Relaxed surfaces of HfTiC2 (R-3m)

Miller indices refer to the conventional cell with roughly a = 3.2 Å, c = 15.5 Å. A slab's termination, or an adsorbate's site, needn't be the most stable one. Unless it was free, the lattice is the bulk crystal's, which may come from another functional.

A (10-14) slab with H added as an adsorbate (16 C, 1 H, 8 Hf and 8 Ti atoms), relaxed in RPBE with the first 16 atoms held:
33
Lattice="-6.4148 0 0 -3.2074 -6.3926 0 0 0 21.8662" pbc="T T F"
C -6.415 -3.163 6.243
C -3.207 -3.163 6.243
Hf -8.018 -4.833 6.324
Hf -4.811 -4.833 6.324
C -6.415 -0.086 6.29
C -3.207 -0.086 6.29
Ti -4.811 -1.605 6.428
Ti -1.604 -1.605 6.428
C -4.811 -1.565 8.526
C -1.604 -1.565 8.526
C -8.018 -4.87 8.569
C -4.811 -4.87 8.569
Hf -6.415 -3.226 8.562
Hf -3.207 -3.226 8.562
Ti -6.415 -0.011 8.576
Ti -3.207 -0.011 8.576
C -6.421 -6.353 10.81
C -3.201 -6.353 10.81
Ti -8.018 -4.827 10.767
Ti -4.811 -4.812 10.774
C -6.413 -3.261 10.847
C -3.21 -3.261 10.847
Hf -4.811 -1.608 10.816
Hf -1.604 -1.598 10.794
Ti -6.464 -3.245 12.913
Ti -3.158 -3.245 12.913
Hf -6.387 -6.353 13.026
Hf -3.235 -6.353 13.026
C -8.018 -4.73 13.071
C -4.811 -4.744 13.083
C -1.604 -1.665 13.119
C -4.811 -1.653 13.17
H -4.811 -1.92 14.262

A (10-14) slab with OH added as an adsorbate (16 C, 1 H, 8 Hf, 1 O and 8 Ti atoms), relaxed in RPBE with the first 16 atoms held:
34
Lattice="-6.4148 0 0 -3.2074 -6.3926 0 0 0 21.8662" pbc="T T F"
C -6.415 -3.163 6.243
C -3.207 -3.163 6.243
Hf -8.018 -4.833 6.324
Hf -4.811 -4.833 6.324
C -6.415 -0.086 6.29
C -3.207 -0.086 6.29
Ti -4.811 -1.605 6.428
Ti -1.604 -1.605 6.428
C -4.811 -1.565 8.526
C -1.604 -1.565 8.526
C -8.018 -4.87 8.569
C -4.811 -4.87 8.569
Hf -6.415 -3.226 8.562
Hf -3.207 -3.226 8.562
Ti -6.415 -0.011 8.576
Ti -3.207 -0.011 8.576
C -3.207 -6.347 10.747
C -6.415 -6.358 10.803
Ti -8.046 -4.832 10.815
Ti -4.783 -4.832 10.815
C -6.414 -3.254 10.832
C -3.207 -3.275 10.834
Hf -4.828 -1.587 10.822
Hf -1.586 -1.588 10.822
Ti -6.415 -3.257 12.926
Ti -3.208 -3.213 12.933
C -7.996 -4.744 13.035
C -4.832 -4.744 13.034
Hf -3.207 -0.007 13.046
C -4.783 -1.702 13.105
C -1.63 -1.702 13.105
Hf -6.414 -0.017 13.393
O -3.202 -6.367 15.375
H -3.185 -5.711 16.081

A (10-14) slab with OH added as an adsorbate (16 C, 1 H, 8 Hf, 1 O and 8 Ti atoms), relaxed in RPBE with the first 16 atoms held:
34
Lattice="-6.4148 0 0 -3.2074 -6.3926 0 0 0 21.8662" pbc="T T F"
C -6.415 -3.163 6.243
C -3.207 -3.163 6.243
Hf -8.018 -4.833 6.324
Hf -4.811 -4.833 6.324
C -6.415 -0.086 6.29
C -3.207 -0.086 6.29
Ti -4.811 -1.605 6.428
Ti -1.604 -1.605 6.428
C -4.811 -1.565 8.526
C -1.604 -1.565 8.526
C -8.018 -4.87 8.569
C -4.811 -4.87 8.569
Hf -6.415 -3.226 8.562
Hf -3.207 -3.226 8.562
Ti -6.415 -0.011 8.576
Ti -3.207 -0.011 8.576
C -6.412 -6.355 10.81
C -3.211 -6.355 10.811
Ti -8.019 -4.825 10.811
Ti -4.811 -4.842 10.801
C -6.413 -3.264 10.821
C -3.209 -3.264 10.821
Hf -4.811 -1.59 10.811
Hf -1.604 -1.579 10.823
C -8.019 -4.66 12.928
Ti -6.409 -3.24 12.904
Ti -3.214 -3.24 12.905
C -4.812 -1.82 13.021
C -4.811 -4.79 13.066
C -1.604 -1.647 13.137
Hf -6.377 -0.005 13.185
Hf -3.245 -0.005 13.187
O -4.809 -0.005 14.868
H -4.808 -0.885 15.286

A (10-14) slab (16 C, 8 Hf and 8 Ti atoms), relaxed in RPBE with the first 16 atoms held:
32
Lattice="-6.4148 0 0 -3.2074 -6.3926 0 0 0 21.8662" pbc="T T F"
C -6.415 -3.163 6.243
C -3.207 -3.163 6.243
Hf -8.018 -4.833 6.324
Hf -4.811 -4.833 6.324
C -6.415 -0.086 6.29
C -3.207 -0.086 6.29
Ti -4.811 -1.605 6.428
Ti -1.604 -1.605 6.428
C -4.811 -1.565 8.526
C -1.604 -1.565 8.526
C -8.018 -4.87 8.569
C -4.811 -4.87 8.569
Hf -6.415 -3.226 8.562
Hf -3.207 -3.226 8.562
Ti -6.415 -0.011 8.576
Ti -3.207 -0.011 8.576
C -6.415 -6.35 10.797
C -3.207 -6.351 10.796
Ti -8.018 -4.817 10.789
Ti -4.811 -4.817 10.79
C -6.414 -3.264 10.84
C -3.207 -3.264 10.84
Hf -4.811 -1.601 10.802
Hf -1.603 -1.602 10.802
Ti -6.415 -3.222 12.936
Ti -3.208 -3.221 12.935
Hf -6.414 -6.388 13.04
Hf -3.207 -6.389 13.04
C -8.017 -4.743 13.071
C -4.81 -4.743 13.071
C -4.81 -1.666 13.118
C -1.603 -1.666 13.118
